Relaxed crystal structures

Cu2AsS4 (I-42m), relaxed in r2SCAN+rVV10:
{"group": "I-42m", "cell": {"a": 5.256, "c": 9.849}, "sites": [["Cu", "4d", 0, 0.5, 0.25], ["As", "2a", 0, 0, 0], ["S", "8i", 0.2502, 0.2502, 0.1212]]}

Cu2As (P4/nmm), relaxed in r2SCAN+rVV10:
{"group": "P4/nmm", "origin": 2, "cell": {"a": 3.762, "c": 5.849}, "sites": [["Cu", "2a", 0.75, 0.25, 0], ["Cu", "2c", 0.25, 0.25, 0.3006], ["As", "2c", 0.25, 0.25, 0.7134]]}

Cu5As (Cmmm), relaxed in r2SCAN+rVV10:
{"group": "Cmmm", "cell": {"a": 3.633, "b": 11.01, "c": 3.637}, "sites": [["Cu", "2a", 0, 0, 0], ["Cu", "4i", 0, 0.3283, 0], ["Cu", "4j", 0, 0.1682, 0.5], ["As", "2c", 0.5, 0, 0.5]]}

Cu5As2 (Ibam), relaxed in r2SCAN+rVV10:
{"group": "Ibam", "cell": {"a": 5.927, "b": 11.42, "c": 5.481}, "sites": [["Cu", "4a", 0, 0, 0.25], ["Cu", "8g", 0, 0.2299, 0.25], ["Cu", "8j", 0.1927, 0.395, 0], ["As", "8j", 0.2225, 0.6167, 0]]}

Cu8As (I4/mmm), relaxed in r2SCAN+rVV10:
{"group": "I4/mmm", "cell": {"a": 7.661, "c": 3.63}, "sites": [["Cu", "8h", 0.3305, 0.3305, 0], ["Cu", "8i", 0.3367, 0, 0], ["As", "2a", 0, 0, 0]]}
